Relaxed surfaces of La7BiAuTa7O32 (P1)

Miller indices refer to the conventional cell with roughly a = 11.3 Å, b = 7.4 Å, c = 7.8 Å, alpha = 90.0°, beta = 90.0°, gamma = 89.8°. A slab's termination, or an adsorbate's site, needn't be the most stable one. Unless it was free, the lattice is the bulk crystal's, which may come from another functional.

A (100) slab (1 Au, 1 Bi, 7 La, 32 O and 7 Ta atoms), relaxed in r2SCAN with the first 14 atoms held:
48
Lattice="7.4603 0 0 -0.0065 7.7572 0 0 0 26.8472" pbc="T T F"
O 1.855 7.023 11.339
O 4.17 3.031 12.427
O 6.938 3.038 12.385
O 4.182 6.642 12.565
O 6.964 6.636 12.585
La 5.57 0.95 12.972
La 5.556 4.826 13.344
La 1.877 2.9 13.478
La 1.89 6.779 13.866
O 0.461 1.095 14.266
O 3.253 1.089 14.271
O 0.486 4.675 14.445
O 3.225 4.684 14.455
O 5.587 0.694 15.502
La 1.827 4.821 8.506
O 0.456 2.85 8.629
O 3.228 2.87 8.552
O 0.501 6.805 8.791
O 3.199 6.776 8.775
La 1.872 0.97 8.867
O 5.509 3.338 9.954
O 5.586 6.265 10.293
Au 3.702 2.894 10.509
Ta 7.235 2.928 10.462
O 0.439 4.784 10.501
O 3.178 4.792 10.535
O 4.086 0.914 10.61
O 7.129 0.929 10.625
Ta 3.781 6.703 10.634
Ta 7.421 6.701 10.674
O 1.838 2.38 11.018
O 5.583 5.071 15.749
O 0.417 6.789 16.046
O 3.299 6.787 16.055
Ta 0.023 0.94 16.175
Ta 3.696 0.94 16.203
Ta 0.063 4.898 16.315
Ta 3.643 4.895 16.349
O 1.86 1.353 16.587
O 4.123 2.896 16.573
O 7.056 2.893 16.561
O 1.853 4.473 16.866
O 4.31 0.645 18.066
O 6.878 0.645 18.059
O 4.289 5.158 18.203
O 6.888 5.155 18.194
La 5.604 2.88 18.283
Bi 5.603 6.793 18.896

A (001) slab (2 Au, 2 Bi, 14 La, 64 O and 14 Ta atoms), relaxed in r2SCAN with the first 42 atoms held:
96
Lattice="7.4603 0 0 0.0159 11.3342 0 0 0 29.7704" pbc="T T F"
O 4.169 8.344 11.935
O 7.09 8.34 11.934
Ta 3.766 2.905 12.015
Ta 7.434 2.946 12.01
La 5.58 6.128 11.961
La 1.873 11.281 11.958
O 0.471 4.835 12.107
O 3.262 4.83 12.101
O 1.862 2.37 12.314
O 1.865 8.034 13.511
O 0.425 10.512 13.781
O 3.285 10.568 13.775
La 5.554 0.455 13.891
O 7.078 2.634 13.929
O 4.117 2.661 13.939
La 1.886 5.626 13.911
Au 3.74 8.612 13.879
Ta 7.417 8.597 13.858
O 4.179 6.677 14.04
O 6.947 6.719 14.047
O 5.583 9.284 14.193
O 1.859 2.095 15.577
O 0.495 4.662 15.688
O 3.235 4.652 15.696
La 5.565 5.763 15.837
O 0.392 8.667 15.812
O 3.295 8.748 15.816
Ta 3.705 2.749 15.914
Ta 0.033 2.802 15.895
La 1.885 10.893 15.854
O 4.226 0.865 16.034
O 6.969 0.865 16.072
O 5.598 3.339 16.177
O 5.594 8.98 17.41
O 6.973 6.525 17.645
O 4.191 6.545 17.651
Ta 0.039 8.408 17.732
Bi 5.763 0.083 17.768
O 0.402 3.043 17.809
O 3.323 3.035 17.813
La 1.9 5.244 17.791
Ta 3.718 8.482 17.767
O 0.048 4.309 7.39
O 3.728 4.263 7.384
O 1.876 2.098 7.757
La 5.58 5.5 8.041
O 0.478 8.713 8.096
O 3.295 8.698 8.111
O 4.135 0.768 8.192
O 7.114 0.783 8.226
La 1.913 10.643 8.168
Ta 3.696 2.618 8.312
Ta 0.083 2.683 8.309
O 5.622 3.028 8.675
O 5.607 8.959 9.634
Bi 5.771 0.016 9.805
O 4.185 6.43 9.793
O 7.017 6.427 9.772
Ta 0.048 8.379 9.859
Ta 3.706 8.437 9.891
O 3.235 3.143 10.039
O 0.538 3.202 10.03
La 1.903 5.376 10.127
O 0.484 10.311 10.166
O 3.131 10.277 10.178
O 1.869 7.722 10.34
O 6.975 1.115 11.62
O 4.221 1.083 11.728
O 5.597 3.602 11.668
O 0.417 10.329 17.987
O 3.074 10.305 17.957
O 1.832 7.768 18.093
O 6.912 1.086 19.441
O 5.571 3.697 19.446
O 4.242 1.042 19.521
O 4.192 8.252 19.574
O 6.992 8.356 19.715
Ta 7.4 3.014 19.83
La 1.891 11.32 19.834
Ta 3.764 2.956 19.863
O 0.488 4.911 19.928
La 5.442 6.175 19.86
O 3.227 4.899 19.972
O 1.855 2.408 20.051
O 0.295 10.55 21.449
La 5.614 0.628 21.517
Ta 7.281 8.682 21.512
O 4.166 2.567 21.63
O 7.035 2.569 21.595
La 1.785 5.817 21.663
O 3.397 10.659 21.675
O 1.755 8.241 21.77
O 7.092 6.803 21.921
O 3.966 6.836 21.972
Au 3.678 8.767 21.972
O 5.595 9.291 22.234

A (110) slab (2 Au, 2 Bi, 14 La, 64 O and 14 Ta atoms), relaxed in r2SCAN with the first 40 atoms held:
96
Lattice="7.7572 0 0 -0.0247 13.5604 0 0 0 27.9852" pbc="T T F"
O 6.632 10.417 11.742
O 3.021 10.293 11.805
O 2.926 1.704 12.008
La 4.843 5.514 12.201
O 4.801 8.08 12.202
Ta 4.892 1.795 12.447
La 0.948 5.176 12.404
Ta 6.751 8.539 12.409
Ta 1.007 1.635 12.477
Au 2.863 8.435 12.5
La 4.815 11.821 12.461
O 0.919 8.891 12.711
La 0.939 11.517 12.674
O 6.806 1.799 12.888
O 6.922 6.693 12.911
O 2.763 6.55 13.193
O 4.571 3.388 13.585
O 1.309 3.153 13.74
O 1.107 0.329 13.93
O 4.687 0.494 13.854
O 3.026 11.778 14.141
O 6.623 11.961 14.056
O 6.393 9.151 14.251
O 3.177 8.885 14.409
O 5.024 5.716 14.888
O 0.792 5.563 14.992
O 0.915 10.497 15.151
La 6.79 0.782 15.347
O 6.807 3.41 15.324
La 2.911 0.448 15.547
Ta 4.908 3.855 15.487
Ta 6.713 10.676 15.529
Ta 1.009 3.751 15.624
Ta 2.839 10.466 15.565
Bi 6.755 7.217 15.744
O 2.932 4.151 15.783
La 2.88 6.784 15.774
O 4.793 10.649 15.967
O 4.693 2.006 16.139
O 1.098 1.865 16.26
O 6.586 7.983 7.95
O 6.479 4.931 8.136
O 2.991 7.845 8.145
O 2.998 4.731 8.23
O 4.536 1.101 8.439
O 1.42 1.068 8.564
O 4.871 11.194 8.908
O 1.07 11.148 8.962
Ta 6.692 6.539 9.11
La 6.821 9.953 9.084
O 6.853 12.953 9.127
Ta 2.846 6.29 9.235
O 0.882 6.303 9.263
La 2.976 9.783 9.271
Ta 4.89 13.164 9.342
Ta 1.052 13.097 9.439
La 2.906 2.88 9.535
Bi 6.772 3.305 9.525
O 4.808 6.449 9.775
O 2.993 12.74 9.885
O 6.961 8.078 10.521
O 2.511 7.928 10.646
O 5.024 2.952 10.836
O 6.842 4.993 10.811
O 2.81 4.98 10.877
O 0.786 2.831 10.956
O 5.208 0.183 11.154
O 0.726 13.508 11.282
O 2.53 12.041 16.67
O 6.951 12.33 16.783
O 2.769 9.148 17.035
O 6.942 9.415 16.974
O 5.058 7.307 17.089
O 0.74 7.115 17.19
O 5.135 4.452 17.318
O 0.684 4.202 17.453
O 2.896 5.924 18.183
La 4.803 9.561 18.405
O 3.021 1.134 18.62
O 6.658 1.115 18.559
La 4.824 2.579 18.678
La 1.008 9.221 18.67
Ta 6.809 12.609 18.662
La 0.971 2.237 18.805
Ta 4.84 6.019 18.799
Ta 0.986 5.769 18.877
O 6.783 5.908 18.92
O 4.896 12.513 18.889
Au 2.885 12.709 19.064
O 0.878 13.094 19.185
O 6.957 10.845 19.251
O 2.794 10.77 19.371
O 4.654 7.656 19.687
O 4.607 4.51 19.902
O 1.158 7.326 19.901
O 1.207 4.246 19.956

A (10-1) slab (2 Au, 2 Bi, 14 La, 64 O and 14 Ta atoms), relaxed in r2SCAN with the first 40 atoms held:
96
Lattice="7.4603 0 0 0.0224 13.7241 0 0 0 29.2989" pbc="T T F"
Ta 3.773 1.813 12.064
Ta 7.441 1.85 12.083
O 3.308 8.859 12.096
O 5.603 2.559 12.203
La 5.583 12.456 12.228
O 6.986 5.991 12.348
O 4.204 6.005 12.365
O 0.477 3.353 13.231
O 3.268 3.353 13.223
La 1.898 10.607 13.34
O 1.877 6.801 13.371
O 4.123 0.524 13.514
O 7.085 0.507 13.49
Ta 0.052 7.496 13.484
O 5.607 8.15 13.542
Ta 3.731 7.537 13.555
La 5.586 4.503 13.841
O 4.255 11.583 14.226
O 6.998 11.561 14.258
O 1.888 12.855 14.545
O 3.137 8.942 14.721
O 0.469 8.972 14.735
O 4.176 6.345 15.073
O 7.096 6.343 15.07
La 1.893 2.986 15.167
Bi 5.792 9.958 15.215
Ta 3.734 13.205 15.193
Ta 0.062 13.259 15.207
O 5.627 13.543 15.743
O 4.186 3.78 15.867
O 6.954 3.811 15.897
O 0.502 1.187 16.087
O 3.241 1.173 16.088
O 1.872 5.199 16.197
La 5.572 2.011 16.833
Au 3.746 5.468 16.827
Ta 7.424 5.467 16.802
La 1.879 8.755 16.751
O 0.431 12.376 16.922
O 3.352 12.367 16.921
O 4.305 2.368 8.219
O 1.942 4.024 8.199
O 7.111 2.3 8.269
Bi 5.67 0.833 8.749
O 5.705 4.64 8.897
Ta 0.144 4.012 8.988
Ta 3.723 4.02 8.975
O 7.375 11.799 8.966
O 7.253 8.608 9.336
O 4.183 8.552 9.405
O 3.469 5.827 9.67
O 1.948 10.207 9.701
O 0.521 5.783 9.761
La 2.018 7.799 10.055
Ta 7.428 10.347 10.083
Au 3.847 10.317 10.247
La 1.725 13.051 10.241
La 5.709 6.843 10.301
O 6.983 0.598 10.637
O 4.276 0.656 10.598
O 0.428 3.254 10.647
O 3.374 3.277 10.623
O 5.684 10.462 10.937
O 3.341 11.891 11.425
O 0.502 11.623 11.578
O 1.873 1.227 11.878
La 1.906 4.89 11.927
O 0.463 8.698 11.963
O 4.305 9.722 17.013
O 6.97 9.716 17.052
O 5.605 5.814 17.457
O 0.447 6.991 17.923
O 3.315 7.109 17.927
La 1.875 0.364 18.284
O 0.576 4.297 18.32
O 1.884 10.534 18.263
O 3.331 4.445 18.465
La 5.631 8.22 18.461
Ta 3.772 11.117 18.51
O 5.616 11.812 18.459
Ta 7.472 11.141 18.583
O 4.191 1.473 18.699
O 7.056 1.445 18.886
O 4.125 9.618 19.587
Ta 0.116 3.225 19.745
O 5.688 3.523 19.732
O 7.081 9.667 19.651
O 0.357 12.593 19.714
O 3.399 12.581 19.654
La 2.055 5.911 19.776
O 1.912 2.324 19.878
La 5.529 13.682 20.04
Ta 3.848 2.892 20.143
O 0.554 4.522 20.985
O 3.377 4.524 21.004
O 4.449 1.679 21.361
